Relaxed surfaces of HfTi2Nb3 (Cmmm)

Miller indices refer to the conventional cell with roughly a = 4.7 Å, b = 13.7 Å, c = 3.3 Å. A slab's termination, or an adsorbate's site, needn't be the most stable one. Unless it was free, the lattice is the bulk crystal's, which may come from another functional.

A (010) slab (2 Hf, 6 Nb and 4 Ti atoms), relaxed in PBEsol with the first 4 atoms held:
12
Lattice="3.284 0 0 0 4.7242 0 0 0 26.5192" pbc="T T F"
Hf 0 0 12.153
Nb 1.642 2.362 12.153
Nb 0 2.362 14.367
Ti 1.642 0 14.614
Nb 0 0 7.648
Ti 1.642 2.362 7.736
Ti 1.642 0 9.691
Nb 0 2.362 9.865
Ti 1.642 2.362 16.616
Nb 0 0 16.777
Nb 1.642 0 18.812
Hf 0 2.362 18.975

A (100) slab (5 Hf, 15 Nb and 10 Ti atoms), relaxed in PBEsol:
30
Lattice="3.284 0 0 0 13.7331 0 0 0 24.4483" pbc="T T F"
Hf 0 0 7.531
Nb 1.642 6.867 7.538
Nb 0 4.701 7.63
Nb 0 9.032 7.63
Ti 1.642 2.5 7.719
Ti 1.642 11.233 7.719
Nb 1.642 0 9.799
Ti 1.642 4.469 9.825
Ti 1.642 9.264 9.825
Nb 0 2.243 9.85
Hf 0 6.867 9.872
Nb 0 11.49 9.85
Hf 0 0 12.224
Ti 1.642 2.462 12.224
Nb 0 4.652 12.224
Nb 1.642 6.867 12.224
Nb 0 9.081 12.224
Ti 1.642 11.271 12.224
Nb 1.642 0 14.649
Nb 0 2.243 14.598
Ti 1.642 4.469 14.624
Hf 0 6.867 14.576
Ti 1.642 9.264 14.624
Nb 0 11.49 14.598
Ti 1.642 2.5 16.73
Ti 1.642 11.233 16.73
Nb 0 4.701 16.818
Nb 0 9.032 16.818
Hf 0 0 16.917
Nb 1.642 6.867 16.911

A (131) slab (5 Hf, 15 Nb and 10 Ti atoms), relaxed in PBEsol:
30
Lattice="5.7535 0 0 -0.0651 7.9693 0 0 0 24.4683" pbc="T T F"
Hf 0.047 3.852 7.562
Ti 4.921 0.931 7.667
Nb 2.936 3.974 7.725
Nb 3.899 6.368 7.675
Nb 2.021 1.264 7.772
Ti 1.045 6.615 7.754
Ti 2.96 7.696 9.811
Nb 1.06 2.482 9.857
Hf 3.941 2.481 9.885
Nb 1.996 5.123 9.903
Ti 4.87 5.229 9.949
Nb 0.088 7.815 9.93
Ti 1.047 6.288 12.13
Hf 2.07 1.126 12.234
Nb 4.946 1.126 12.234
Nb 0.125 3.684 12.176
Ti 3.028 3.934 12.338
Nb 3.949 6.539 12.292
Nb 3.986 2.407 14.538
Ti 4.958 4.993 14.519
Nb 2.078 5.099 14.566
Hf 0.133 7.741 14.584
Nb 3.015 7.74 14.611
Ti 1.114 2.526 14.657
Nb 2.118 0.988 16.696
Ti 3.03 3.607 16.714
Nb 1.138 6.249 16.743
Ti 4.972 1.322 16.801
Nb 0.175 3.855 16.793
Hf 4.028 6.37 16.907

A (110) slab (8 Hf, 24 Nb and 16 Ti atoms), relaxed in PBEsol:
48
Lattice="3.284 0 0 0 14.5229 0 0 0 32.869" pbc="T T F"
Hf 0 0.035 7.659
Ti 1.642 12.322 8.506
Ti 1.642 5.11 8.581
Nb 0 2.965 9.099
Nb 0 10.182 9.133
Nb 1.642 0.808 9.709
Nb 1.642 8.113 9.654
Nb 0 5.941 10.456
Nb 0 13.215 10.466
Ti 1.642 3.853 11.187
Ti 1.642 11.084 11.153
Hf 0 8.811 11.93
Hf 0 1.563 11.951
Ti 1.642 6.494 12.701
Ti 1.642 13.726 12.8
Nb 0 4.418 13.526
Nb 0 11.64 13.488
Nb 1.642 2.312 14.192
Nb 1.642 9.534 14.202
Nb 0 0.212 14.93
Nb 0 7.45 14.88
Ti 1.642 12.66 15.636
Ti 1.642 5.415 15.669
Hf 0 3.078 16.429
Hf 0 10.331 16.44
Ti 1.642 0.749 17.233
Ti 1.642 7.994 17.2
Nb 0 13.197 17.939
Nb 0 5.958 17.989
Nb 1.642 3.874 18.667
Nb 1.642 11.097 18.677
Nb 0 8.991 19.343
Nb 0 1.768 19.381
Ti 1.642 14.206 20.069
Ti 1.642 6.915 20.168
Hf 0 4.598 20.939
Hf 0 11.846 20.918
Ti 1.642 2.325 21.716
Ti 1.642 9.556 21.682
Nb 0 0.194 22.403
Nb 0 7.467 22.413
Nb 1.642 5.295 23.215
Nb 1.642 12.6 23.16
Nb 0 3.226 23.736
Nb 0 10.444 23.77
Ti 1.642 8.299 24.288
Ti 1.642 1.086 24.363
Hf 0 13.374 25.21

A (130) slab (5 Hf, 15 Nb and 10 Ti atoms), relaxed in PBEsol with the first 12 atoms held:
30
Lattice="3.284 0 0 0 9.8673 0 0 0 29.9712" pbc="T T F"
Ti 1.642 5.416 12.361
Nb 1.642 2.007 12.485
Ti 1.642 8.465 12.609
Nb 0 0.466 14.075
Hf 0 3.703 14.129
Nb 0 6.94 14.183
Ti 1.642 8.809 15.649
Nb 1.642 5.4 15.773
Ti 1.642 1.991 15.896
Nb 0 3.859 17.362
Hf 0 7.096 17.416
Nb 0 0.466 17.47
Hf 0 6.762 7.558
Nb 0 3.639 7.733
Nb 0 0.328 7.764
Nb 1.642 8.515 9.064
Ti 1.642 2.066 9.164
Ti 1.642 5.173 9.304
Hf 0 0.296 10.816
Nb 0 6.975 10.753
Nb 0 3.579 10.862
Ti 1.642 2.3 19.011
Ti 1.642 5.4 19.149
Nb 1.642 8.808 19.107
Nb 0 3.882 20.699
Nb 0 7.181 20.682
Hf 0 0.598 20.753
Ti 1.642 5.589 22.141
Nb 1.642 2.475 22.151
Ti 1.642 8.647 22.239

A (001) slab (5 Hf, 15 Nb and 10 Ti atoms), relaxed in PBEsol with the first 12 atoms held:
30
Lattice="4.7242 0 0 2.3621 6.8665 0 0 0 29.7779" pbc="T T F"
Nb 2.362 0 12.426
Ti 4.724 2.461 12.426
Ti 2.362 4.405 12.426
Hf 0 0 14.068
Nb 2.362 2.214 14.068
Nb 4.724 4.653 14.068
Nb 2.362 0 15.71
Ti 4.724 2.461 15.71
Ti 2.362 4.405 15.71
Hf 0 0 17.352
Nb 2.362 2.214 17.352
Nb 4.724 4.653 17.352
Hf 0 0 7.516
Nb 2.362 2.301 7.676
Nb 4.724 4.565 7.676
Nb 2.362 0 9.06
Ti 4.724 2.396 9.152
Ti 2.362 4.47 9.152
Nb 2.362 2.202 10.744
Nb 4.724 4.664 10.744
Hf 0 0 10.788
Nb 2.362 0 19.027
Ti 4.724 2.466 19.047
Ti 2.362 4.4 19.047
Hf 0 0 20.576
Nb 2.362 2.217 20.716
Nb 4.724 4.649 20.716
Nb 2.362 0 22.149
Ti 4.724 2.354 22.133
Ti 2.362 4.512 22.133

A (150) slab (10 Hf, 30 Nb and 20 Ti atoms), relaxed in PBEsol:
60
Lattice="3.284 0 0 0 27.3229 0 0 0 26.8723" pbc="T T F"
Nb 1.642 1.865 7.79
Nb 0 20.845 8.109
Nb 0 7.353 8.215
Ti 1.642 26.163 8.482
Hf 0 4.132 8.561
Ti 1.642 12.628 8.638
Hf 0 17.636 8.691
Ti 1.642 23.013 8.954
Ti 1.642 9.499 9.1
Nb 0 0.922 9.505
Nb 0 14.661 9.485
Nb 1.642 19.689 9.789
Nb 1.642 6.189 9.857
Nb 0 24.992 10.219
Nb 0 11.484 10.369
Ti 1.642 2.935 10.658
Ti 1.642 16.541 10.798
Hf 0 21.774 10.961
Hf 0 8.227 11.087
Ti 1.642 27.118 11.333
Ti 1.642 13.587 11.382
Nb 0 5.025 11.785
Nb 0 18.64 11.789
Nb 1.642 23.823 12.121
Nb 1.642 10.238 12.294
Nb 0 1.747 12.68
Nb 0 15.415 12.777
Ti 1.642 6.944 13.247
Ti 1.642 20.583 13.184
Hf 0 25.879 13.373
Hf 0 12.287 13.499
Ti 1.642 3.899 13.625
Ti 1.642 17.583 13.689
Nb 0 22.75 14.095
Nb 0 9.096 14.192
Nb 1.642 0.605 14.578
Nb 1.642 14.342 14.751
Nb 0 5.818 15.088
Nb 0 19.526 15.084
Ti 1.642 11.048 15.539
Ti 1.642 24.579 15.49
Hf 0 2.616 15.785
Hf 0 16.392 15.911
Ti 1.642 21.625 16.074
Ti 1.642 7.907 16.214
Nb 0 26.682 16.504
Nb 0 13.174 16.654
Nb 1.642 4.654 17.015
Nb 1.642 18.476 17.083
Nb 0 9.921 17.367
Nb 0 23.504 17.387
Ti 1.642 1.344 17.772
Ti 1.642 15.153 17.919
Hf 0 20.53 18.181
Ti 1.642 25.538 18.234
Hf 0 6.711 18.311
Ti 1.642 12.003 18.39
Nb 0 3.49 18.657
Nb 0 17.32 18.763
Nb 1.642 8.978 19.082

A (120) slab (6 Hf, 18 Nb and 12 Ti atoms), relaxed in PBEsol:
36
Lattice="3.284 0 0 0 16.6694 0 0 0 26.1123" pbc="T T F"
Ti 1.642 0.82 7.833
Nb 0 9.43 7.87
Hf 0 12.345 8.14
Nb 1.642 3.89 8.369
Ti 1.642 7.547 8.824
Nb 0 15.607 8.901
Nb 0 2.169 9.505
Ti 1.642 10.462 9.685
Nb 1.642 13.701 9.963
Hf 0 5.395 10.132
Ti 1.642 0.358 10.728
Nb 0 8.523 10.842
Ti 1.642 3.357 11.439
Nb 0 11.943 11.392
Hf 0 15.017 11.985
Nb 1.642 6.701 12.153
Ti 1.642 10.069 12.659
Nb 0 1.535 12.821
Nb 0 4.858 13.291
Ti 1.642 12.993 13.453
Nb 1.642 16.361 13.96
Hf 0 8.045 14.127
Ti 1.642 3.036 14.673
Nb 0 11.119 14.72
Nb 0 14.539 15.27
Ti 1.642 6.035 15.384
Hf 0 0.998 15.981
Nb 1.642 9.361 16.149
Ti 1.642 12.6 16.427
Nb 0 4.224 16.608
Nb 0 7.455 17.212
Ti 1.642 15.515 17.288
Nb 1.642 2.502 17.743
Hf 0 10.717 17.972
Nb 0 13.632 18.243
Ti 1.642 5.572 18.279

A (151) slab (12 Hf, 36 Nb and 24 Ti atoms), relaxed in PBEsol:
72
Lattice="5.7535 0 0 -2.1347 19.2451 0 0 0 26.5451" pbc="T T F"
Hf -2.12 19.189 7.629
Nb 2.952 0.264 7.73
Nb 3.891 2.493 8.213
Ti 1.031 2.605 8.32
Nb -0.076 11.718 8.528
Ti 2.838 12.23 8.471
Ti 4.732 4.951 8.757
Nb 1.87 5.211 8.905
Ti 0.768 14.289 8.876
Nb 3.691 14.732 9.023
Hf -0.189 7.804 9.3
Hf 1.701 17.308 9.338
Nb 2.685 7.731 9.376
Nb -1.221 17.381 9.518
Nb 1.943 0.681 10.041
Nb 3.857 10.219 10.027
Ti 4.796 0.731 10.138
Ti 0.98 10.289 10.312
Ti 2.88 3.242 10.571
Nb 0.004 3.306 10.697
Ti -1.023 12.802 10.721
Nb 1.858 12.855 10.803
Nb 0.889 5.895 11.239
Hf 3.772 5.888 11.261
Hf -0.152 15.482 11.339
Nb 2.733 15.466 11.347
Nb 1.866 8.375 11.899
Nb 3.615 18.016 11.963
Ti 4.725 8.53 12.056
Ti 0.778 18.183 12.085
Ti 1.002 1.269 12.495
Ti 2.85 10.887 12.599
Nb 3.903 1.454 12.698
Nb -0.045 11.061 12.793
Hf 1.903 3.953 13.205
Nb 4.782 3.982 13.222
Nb 0.906 13.551 13.323
Hf 3.786 13.581 13.34
Nb -0.02 6.472 13.753
Nb 1.786 16.079 13.847
Ti 2.839 6.646 13.947
Ti -1.067 16.265 14.05
Ti 0.964 9.003 14.489
Ti 2.776 18.595 14.46
Nb 3.822 9.158 14.646
Nb -0.061 18.762 14.582
Hf 0.086 2.051 15.206
Nb 2.955 2.067 15.198
Nb -0.954 11.638 15.306
Hf 1.917 11.645 15.284
Nb 3.83 4.678 15.742
Ti 0.958 4.731 15.824
Nb -0.069 14.227 15.849
Ti 2.809 14.291 15.974
Ti 4.709 7.244 16.233
Ti 0.892 16.802 16.407
Nb 1.832 7.314 16.518
Nb 3.745 16.852 16.504
Nb 1.156 0.152 17.027
Hf 3.987 0.225 17.208
Hf 0.124 9.729 17.245
Nb 3.003 9.803 17.169
Nb 1.997 2.801 17.522
Nb 3.818 12.322 17.64
Ti 4.92 3.244 17.669
Ti 0.956 12.582 17.788
Nb 0.011 5.815 18.018
Ti 2.851 5.303 18.074
Ti -1.096 14.928 18.225
Nb 1.797 15.04 18.332
Nb 2.736 17.27 18.816
Hf -0.08 17.589 18.916
